Relaxed surfaces of YSi2 (I41/amd)

Miller indices refer to the conventional cell with roughly a = 4.0 Å, c = 14.6 Å. A slab's termination, or an adsorbate's site, needn't be the most stable one. Unless it was free, the lattice is the bulk crystal's, which may come from another functional.

A (107) slab (24 Si and 12 Y atoms), relaxed in r2SCAN:
36
Lattice="4.0102 0 0 -2.0051 15.7567 0 0 0 25.16" pbc="T T F"
Si 1.003 3.991 7.673
Y 3.008 6.187 8.025
Si 1.003 8.507 7.957
Si 1.003 10.857 8.203
Si 1.003 15.286 8.358
Y -1.003 13.032 8.63
Si 1.003 0.18 9.428
Y 3.008 2.533 9.459
Si 1.003 4.899 9.767
Si 1.003 7.248 9.931
Y -1.003 9.475 10.175
Si 1.003 11.699 10.383
Si -1.003 12.254 11.445
Y 1.003 14.552 11.535
Si 1.003 1.068 11.591
Si 1.003 3.426 11.589
Y 3.008 5.752 11.882
Si 1.003 8.039 12.084
Si -1.003 8.55 13.076
Y 1.003 10.837 13.278
Y 3.008 2.037 13.625
Si -1.003 13.163 13.571
Si -1.003 15.521 13.569
Si 1.003 4.335 13.715
Si 3.008 4.89 14.777
Y 1.003 7.114 14.985
Si -1.003 9.341 15.229
Si -1.003 11.69 15.393
Si 1.003 0.652 15.732
Y 1.003 14.056 15.701
Y 1.003 3.557 16.53
Si 3.008 1.303 16.802
Si 3.008 5.732 16.957
Y 1.003 10.402 17.135
Si -1.003 8.082 17.203
Si -1.003 12.598 17.487

A (103) slab (20 Si and 10 Y atoms), relaxed in r2SCAN:
30
Lattice="4.0102 0 0 -2.0051 9.352 0 0 0 29.8935" pbc="T T F"
Si 1.003 7.666 7.778
Si 3.007 2.4 8.376
Y -1.005 5.613 8.657
Si 1.002 3.407 9.066
Y 1.002 0.163 9.201
Si 1 7.302 10.029
Si 1.002 5.039 10.811
Y 3.007 2.902 11.544
Si 1.004 9.115 11.5
Si 1.004 0.705 12.212
Y -1.004 6.939 12.331
Si 1 4.762 13.14
Si 1.002 2.509 13.776
Y 3.01 0.373 14.504
Si 1.004 6.632 14.587
Si -1.004 7.562 15.307
Y 3.006 4.468 15.39
Si 1.003 2.333 16.117
Si 1.005 0.08 16.754
Y 1.004 7.254 17.562
Si 1.001 4.137 17.682
Y 3.008 1.94 18.35
Si -1.004 5.079 18.393
Si -1.002 9.155 19.083
Si -1 6.891 19.865
Y 1.003 4.679 20.692
Si 1.004 1.434 20.827
Y 1.005 8.58 21.237
Si 3.009 2.441 21.518
Si -1.003 6.528 22.116

A (112) slab (20 Si and 10 Y atoms), relaxed in r2SCAN:
30
Lattice="5.6712 0 0 0 7.7017 0 0 0 26.7197" pbc="T T F"
Si 3.475 0.428 7.549
Si 5.032 4.278 7.549
Y 0.682 1.511 8.247
Y 2.154 5.362 8.247
Si 3.494 2.637 8.369
Si 5.013 6.488 8.369
Si 2.174 3.137 10.312
Si 0.662 6.987 10.312
Y 3.533 0.401 10.754
Y 4.974 4.251 10.754
Si 0.7 1.494 11.153
Si 2.136 5.345 11.153
Si 4.973 2.068 12.948
Si 3.533 5.919 12.948
Y 2.136 3.166 13.36
Y 0.7 7.017 13.36
Si 3.533 0.414 13.772
Si 4.973 4.265 13.772
Si 2.136 0.987 15.567
Si 0.7 4.838 15.567
Y 4.974 2.081 15.965
Y 3.533 5.932 15.965
Si 2.174 3.196 16.407
Si 0.662 7.047 16.407
Si 3.494 3.695 18.351
Si 5.013 7.546 18.351
Y 2.154 0.97 18.472
Y 0.682 4.821 18.472
Si 5.032 2.054 19.17
Si 3.475 5.905 19.17
